Relaxed structures from a DFT study of SiH3(NEt2) adsorbed on amorphous HfO2 with 6.7 OH per nm²

They can include metastable forms and reference structures, such as a clean host or a free molecule. Learned potentials proposed many of the starting structures, and made any amorphous part.

A slab (C4H27Hf28NO63Si), relaxed in r2SCAN+rVV10 with the first 49 atoms held:
124
Lattice="11.0452 0 0 -0.3012 10.8186 0 0 0 34" pbc="T T F"
H 3.936 6.808 5
O 4.146 7.473 5.655
H 0.503 1.544 6.021
H 2.618 3.776 6.006
O 1.034 0.885 6.479
O 1.971 3.436 6.627
H 6.892 8.544 6.691
O 1.544 9.102 6.869
O 9.528 8.735 7.066
Hf 3.057 7.979 7.209
H 4.377 10.627 7.22
O 2.018 6.307 7.3
O 4.565 9.685 7.311
O 6.901 8.257 7.61
Hf -0.088 9.996 7.559
O 10.165 4.413 7.75
Hf 2.333 1.742 7.914
O 4.261 1.958 7.916
Hf 1.026 4.792 7.981
H 6.879 6.044 7.958
O 9.872 0.572 8.287
O 6.962 5.309 8.578
O 7.571 2.533 8.751
Hf 8.725 8.243 8.782
O 1.72 0.124 8.932
Hf 5.617 9.168 9.042
O 1.548 3.061 9.13
Hf 8.717 4.309 9.109
O 3.958 7.954 9.117
Hf 5.618 2.347 9.356
O 9.403 6.454 9.389
O 10.53 9.066 9.431
O 5.564 0.263 9.567
Hf 8.797 1.012 9.78
O 7.66 9.826 9.836
O 0.983 5.385 9.872
O 5.046 4.194 9.951
O 6.887 7.56 9.973
O 9.74 2.813 10.215
Hf 6.206 5.764 10.69
O 1.466 8.172 10.661
Hf 0.733 10.249 10.7
Hf -0.152 6.857 10.828
Hf 0.517 3.438 10.92
O 7.726 4.499 10.956
O 4.279 2.079 11.061
O 6.846 1.814 11.203
Hf 3.387 7.977 11.179
O 5.192 9.052 11.168
O 9.944 0.166 11.261
O 0.978 1.473 11.324
O 4.181 6.113 11.337
O 2.79 10.161 11.535
Hf 5.184 0.3 11.637
O 10.286 5.046 11.583
Hf 4.034 3.991 11.779
O 9.392 8.093 11.794
Hf 7.372 8.724 11.77
O 2.089 3.896 12.149
O 6.732 6.9 12.48
Hf 7.482 3.117 12.614
O 5.786 4.247 12.613
O 6.683 10.469 12.567
O 0.44 9.893 12.714
O 0.378 6.87 12.918
Hf 10.77 1.061 12.963
O -0.081 3.157 13.163
O 3.005 8.108 13.247
O 8.848 1.718 13.299
O 4.375 0.195 13.492
Hf 10.213 5.149 13.566
Hf 10.147 8.579 13.739
Hf 2.232 10.08 13.731
O 8.274 4.692 13.801
H 5.808 4.833 13.94
O 7.949 8.763 13.876
O 1.571 1.225 14.026
O 3.191 5.229 14.015
Hf 1.843 3.314 14.127
O 6.563 1.895 14.161
O 3.89 2.887 14.212
Hf 7.931 0.147 14.272
Hf 7.409 6.684 14.379
Hf 1.907 6.806 14.375
O 9.662 10.508 14.367
O 9.449 6.823 14.626
O 0.73 5.031 14.804
O 5.885 5.27 14.865
O 0.969 8.616 14.862
Hf 4.879 1.33 15.05
H 10.663 2.223 15.551
O 6.012 10.578 15.577
O 3.06 10.68 15.686
Hf 4.153 4.676 15.777
H 5.868 9.634 15.771
H 7.861 3.154 15.862
O 6.588 7.623 15.954
O 2.324 3.557 16.221
O 2.92 6.442 16.181
H 2.428 10.731 16.408
H 0.395 0.077 16.509
H 6.004 7.103 16.527
Si 10.531 1.23 16.638
O 4.928 2.771 16.618
H 1.638 4.135 16.576
H 8.829 9.452 16.648
N 8.833 0.715 16.727
C 8.127 3.112 16.918
H 9.133 3.523 17.044
H 3.114 6.887 17.009
C 8.408 10.18 17.348
H 6.977 1.36 17.423
H 7.344 9.955 17.424
C 8.013 1.704 17.475
H 7.442 3.771 17.454
O 4.857 5.499 17.5
H 4.83 2.719 17.571
H 10.862 1.946 17.906
H 5.613 5.124 17.956
H 8.302 1.709 18.534
C 9.067 10 18.71
H 10.148 10.148 18.669
H 8.891 8.979 19.052
H 8.657 10.675 19.462

A slab (C4H27Hf28NO63Si), relaxed in r2SCAN+rVV10 with the first 49 atoms held:
124
Lattice="11.0452 0 0 -0.3012 10.8186 0 0 0 34" pbc="T T F"
H 3.936 6.808 5
O 4.146 7.473 5.655
H 0.503 1.544 6.021
H 2.618 3.776 6.006
O 1.034 0.885 6.479
O 1.971 3.436 6.627
H 6.892 8.544 6.691
O 1.544 9.102 6.869
O 9.528 8.735 7.066
Hf 3.057 7.979 7.209
H 4.377 10.627 7.22
O 2.018 6.307 7.3
O 4.565 9.685 7.311
O 6.901 8.257 7.61
Hf -0.088 9.996 7.559
O 10.165 4.413 7.75
Hf 2.333 1.742 7.914
O 4.261 1.958 7.916
Hf 1.026 4.792 7.981
H 6.879 6.044 7.958
O 9.872 0.572 8.287
O 6.962 5.309 8.578
O 7.571 2.533 8.751
Hf 8.725 8.243 8.782
O 1.72 0.124 8.932
Hf 5.617 9.168 9.042
O 1.548 3.061 9.13
Hf 8.717 4.309 9.109
O 3.958 7.954 9.117
Hf 5.618 2.347 9.356
O 9.403 6.454 9.389
O 10.53 9.066 9.431
O 5.564 0.263 9.567
Hf 8.797 1.012 9.78
O 7.66 9.826 9.836
O 0.983 5.385 9.872
O 5.046 4.194 9.951
O 6.887 7.56 9.973
O 9.74 2.813 10.215
Hf 6.206 5.764 10.69
O 1.466 8.172 10.661
Hf 0.733 10.249 10.7
Hf -0.152 6.857 10.828
Hf 0.517 3.438 10.92
O 7.726 4.499 10.956
O 4.279 2.079 11.061
O 6.846 1.814 11.203
Hf 3.387 7.977 11.179
O 5.192 9.052 11.168
O 9.967 0.164 11.242
O 0.99 1.481 11.337
O 4.176 6.112 11.334
O 2.796 10.165 11.539
Hf 5.178 0.301 11.639
O 10.292 5.041 11.588
Hf 4.026 3.995 11.773
O 9.394 8.092 11.791
Hf 7.369 8.715 11.766
O 2.082 3.891 12.162
O 6.73 6.892 12.475
Hf 7.477 3.119 12.614
O 5.775 4.241 12.612
O 6.685 10.465 12.554
O 0.451 9.895 12.715
O 0.382 6.87 12.916
Hf 10.772 1.06 12.963
O 10.956 3.155 13.211
O 3.009 8.112 13.248
O 8.846 1.714 13.269
O 4.386 0.187 13.505
Hf 10.214 5.151 13.572
Hf 10.147 8.577 13.733
Hf 2.235 10.077 13.74
O 8.275 4.69 13.809
H 5.8 4.85 13.934
O 7.937 8.752 13.868
O 3.193 5.227 14.022
O 1.535 1.229 14.079
O 6.559 1.879 14.137
Hf 1.844 3.32 14.149
Hf 7.93 0.143 14.246
O 3.88 2.874 14.246
O 9.641 10.495 14.316
Hf 7.409 6.693 14.382
Hf 1.912 6.806 14.377
O 9.452 6.826 14.627
O 0.729 5.042 14.816
O 5.879 5.293 14.853
O 0.978 8.621 14.859
Hf 4.889 1.332 15.063
H 9.477 2.749 15.567
O 6.071 10.604 15.632
O 3.073 10.686 15.696
Hf 4.162 4.694 15.794
H 5.952 9.664 15.865
H 7.794 2.8 16.028
O 6.612 7.635 15.963
H 10.85 0.907 16.078
O 2.327 3.586 16.236
O 2.919 6.459 16.187
C 8.793 2.568 16.404
H 2.456 10.762 16.428
H 6.027 7.123 16.543
O 4.981 2.825 16.584
H 1.65 4.176 16.589
N 8.851 1.105 16.687
H 9.44 9.413 16.657
C 10.255 0.684 16.965
H 3.129 6.924 17
H 9.064 4.543 17.189
H 0.051 9.687 17.166
C 10.069 10.025 17.307
H 5.312 2.795 17.483
O 4.899 5.552 17.482
C 9.133 3.513 17.55
H 10.665 1.274 17.794
H 10.145 3.368 17.931
Si 7.803 0.585 18.017
H 6.552 1.374 17.995
H 5.658 5.209 17.957
H 7.216 9.959 17.986
H 9.78 9.815 18.339
H 8.439 3.408 18.389
H 8.483 0.897 19.308

A slab (C4H27Hf28NO63Si), relaxed in r2SCAN+rVV10 with the first 49 atoms held:
124
Lattice="11.0452 0 0 -0.3012 10.8186 0 0 0 34" pbc="T T F"
H 3.936 6.808 5
O 4.146 7.473 5.655
H 0.503 1.544 6.021
H 2.618 3.776 6.006
O 1.034 0.885 6.479
O 1.971 3.436 6.627
H 6.892 8.544 6.691
O 1.544 9.102 6.869
O 9.528 8.735 7.066
Hf 3.057 7.979 7.209
H 4.377 10.627 7.22
O 2.018 6.307 7.3
O 4.565 9.685 7.311
O 6.901 8.257 7.61
Hf -0.088 9.996 7.559
O 10.165 4.413 7.75
Hf 2.333 1.742 7.914
O 4.261 1.958 7.916
Hf 1.026 4.792 7.981
H 6.879 6.044 7.958
O 9.872 0.572 8.287
O 6.962 5.309 8.578
O 7.571 2.533 8.751
Hf 8.725 8.243 8.782
O 1.72 0.124 8.932
Hf 5.617 9.168 9.042
O 1.548 3.061 9.13
Hf 8.717 4.309 9.109
O 3.958 7.954 9.117
Hf 5.618 2.347 9.356
O 9.403 6.454 9.389
O 10.53 9.066 9.431
O 5.564 0.263 9.567
Hf 8.797 1.012 9.78
O 7.66 9.826 9.836
O 0.983 5.385 9.872
O 5.046 4.194 9.951
O 6.887 7.56 9.973
O 9.74 2.813 10.215
Hf 6.206 5.764 10.69
O 1.466 8.172 10.661
Hf 0.733 10.249 10.7
Hf -0.152 6.857 10.828
Hf 0.517 3.438 10.92
O 7.726 4.499 10.956
O 4.279 2.079 11.061
O 6.846 1.814 11.203
Hf 3.387 7.977 11.179
O 5.192 9.052 11.168
O 9.954 0.164 11.264
O 0.979 1.478 11.338
O 4.176 6.114 11.332
O 2.795 10.179 11.548
Hf 5.153 0.3 11.637
O 10.296 5.038 11.595
Hf 7.388 8.695 11.742
Hf 4.028 4 11.776
O 9.411 8.094 11.79
O 2.088 3.873 12.158
O 6.748 6.882 12.471
O 6.696 10.458 12.479
Hf 7.485 3.128 12.601
O 5.78 4.249 12.612
O 0.451 9.908 12.728
O 0.394 6.869 12.918
Hf 10.787 1.064 12.987
O -0.071 3.156 13.225
O 3.019 8.112 13.241
O 8.861 1.73 13.268
O 4.435 0.146 13.531
Hf 10.229 5.154 13.581
O 8.29 4.69 13.812
Hf 10.163 8.6 13.751
O 7.946 8.768 13.833
Hf 2.252 10.089 13.761
H 5.806 4.886 13.913
O 3.203 5.196 14.009
Hf 7.907 0.127 14.135
O 1.562 1.225 14.075
O 6.558 1.857 14.072
Hf 1.86 3.328 14.158
O 3.891 2.847 14.258
Hf 7.424 6.708 14.386
Hf 1.935 6.802 14.372
O 9.629 10.523 14.399
O 9.466 6.844 14.616
O 0.75 5.042 14.828
O 5.885 5.333 14.834
O 0.995 8.623 14.859
Hf 4.928 1.346 15.085
O 3.11 10.707 15.711
O 6.228 10.676 15.688
H 8.273 2.865 15.792
Hf 4.207 4.675 15.793
O 6.608 7.701 15.931
H 6.124 9.735 15.94
H 10.564 1.789 16.081
O 2.971 6.472 16.15
O 2.405 3.547 16.243
O 5.199 2.865 16.546
H 6.048 7.193 16.536
H 2.503 10.768 16.454
H 10.5 3.474 16.627
H 8.235 5.414 16.642
C 8.602 2.425 16.738
H 1.748 4.083 16.701
H 8.256 1.385 16.751
C 10.125 2.464 16.821
H 6.034 2.992 17.044
H 3.166 6.906 16.984
O 4.855 5.535 17.504
H 10.491 2.149 17.8
N 7.898 3.131 17.831
Si 8.289 4.819 17.995
H 5.422 5.087 18.133
H 6.955 0.57 18.262
H 9.638 5.08 18.572
H 7.294 5.429 18.909
H 5.801 1.694 18.985
C 6.802 1.27 19.085
C 7.855 2.368 19.093
H 8.842 1.939 19.312
H 7.638 3.067 19.907
H 6.844 0.703 20.017

A slab (C4H27Hf28NO63Si), relaxed in r2SCAN+rVV10 with the first 49 atoms held:
124
Lattice="11.0452 0 0 -0.3012 10.8186 0 0 0 34" pbc="T T F"
H 3.936 6.808 5
O 4.146 7.473 5.655
H 0.503 1.544 6.021
H 2.618 3.776 6.006
O 1.034 0.885 6.479
O 1.971 3.436 6.627
H 6.892 8.544 6.691
O 1.544 9.102 6.869
O 9.528 8.735 7.066
Hf 3.057 7.979 7.209
H 4.377 10.627 7.22
O 2.018 6.307 7.3
O 4.565 9.685 7.311
O 6.901 8.257 7.61
Hf -0.088 9.996 7.559
O 10.165 4.413 7.75
Hf 2.333 1.742 7.914
O 4.261 1.958 7.916
Hf 1.026 4.792 7.981
H 6.879 6.044 7.958
O 9.872 0.572 8.287
O 6.962 5.309 8.578
O 7.571 2.533 8.751
Hf 8.725 8.243 8.782
O 1.72 0.124 8.932
Hf 5.617 9.168 9.042
O 1.548 3.061 9.13
Hf 8.717 4.309 9.109
O 3.958 7.954 9.117
Hf 5.618 2.347 9.356
O 9.403 6.454 9.389
O 10.53 9.066 9.431
O 5.564 0.263 9.567
Hf 8.797 1.012 9.78
O 7.66 9.826 9.836
O 0.983 5.385 9.872
O 5.046 4.194 9.951
O 6.887 7.56 9.973
O 9.74 2.813 10.215
Hf 6.206 5.764 10.69
O 1.466 8.172 10.661
Hf 0.733 10.249 10.7
Hf -0.152 6.857 10.828
Hf 0.517 3.438 10.92
O 7.726 4.499 10.956
O 4.279 2.079 11.061
O 6.846 1.814 11.203
Hf 3.387 7.977 11.179
O 5.192 9.052 11.168
O 9.967 0.162 11.254
O 0.984 1.481 11.344
O 4.174 6.112 11.33
O 2.795 10.172 11.544
Hf 5.165 0.301 11.634
O 10.298 5.037 11.595
Hf 7.381 8.702 11.75
Hf 4.026 4.002 11.766
O 9.405 8.09 11.793
O 2.086 3.878 12.164
O 6.734 6.887 12.47
O 6.689 10.459 12.504
Hf 7.481 3.121 12.612
O 5.773 4.241 12.608
O 0.451 9.902 12.728
O 0.392 6.869 12.919
Hf 10.789 1.061 12.988
O 8.858 1.713 13.239
O -0.075 3.155 13.236
O 3.018 8.111 13.244
O 4.414 0.169 13.515
Hf 10.226 5.149 13.58
O 8.284 4.693 13.804
Hf 10.158 8.589 13.75
O 7.945 8.762 13.843
Hf 2.248 10.083 13.753
H 5.805 4.86 13.919
O 3.205 5.206 14.018
O 1.566 1.229 14.079
O 6.559 1.863 14.098
Hf 7.923 0.133 14.169
Hf 1.863 3.328 14.161
O 3.895 2.859 14.294
Hf 7.421 6.694 14.377
Hf 1.93 6.804 14.377
O 9.642 10.511 14.391
O 9.461 6.833 14.627
O 0.747 5.053 14.826
O 5.891 5.302 14.84
O 0.989 8.617 14.864
Hf 4.919 1.319 15.079
O 6.173 10.633 15.674
O 3.115 10.662 15.697
Hf 4.196 4.678 15.799
H 8.523 1.439 15.927
H 6.065 9.692 15.919
O 6.631 7.641 15.956
O 2.961 6.46 16.173
O 2.359 3.602 16.25
H 2.51 10.713 16.442
H 10.713 3.123 16.548
H 6.052 7.127 16.541
O 5.043 2.811 16.599
H 8.31 3.824 16.628
H 1.692 4.195 16.616
H 0.438 0.056 16.922
H 9.393 5.166 16.973
H 3.178 6.931 16.981
H 1.422 1.509 17.186
Si 8.502 1.14 17.398
H 5.58 2.811 17.393
C 9.041 4.203 17.352
C 10.217 3.254 17.525
O 4.932 5.549 17.478
C 0.91 0.684 17.685
H 8.336 10.51 17.659
H 7.189 1.636 17.881
H 5.657 5.194 17.995
N 9.831 1.966 18.096
H 1.657 0.082 18.214
H -0.087 3.709 18.194
H 8.536 4.369 18.306
C 10.925 1.198 18.687
H 10.49 0.356 19.231
H 0.374 1.831 19.434
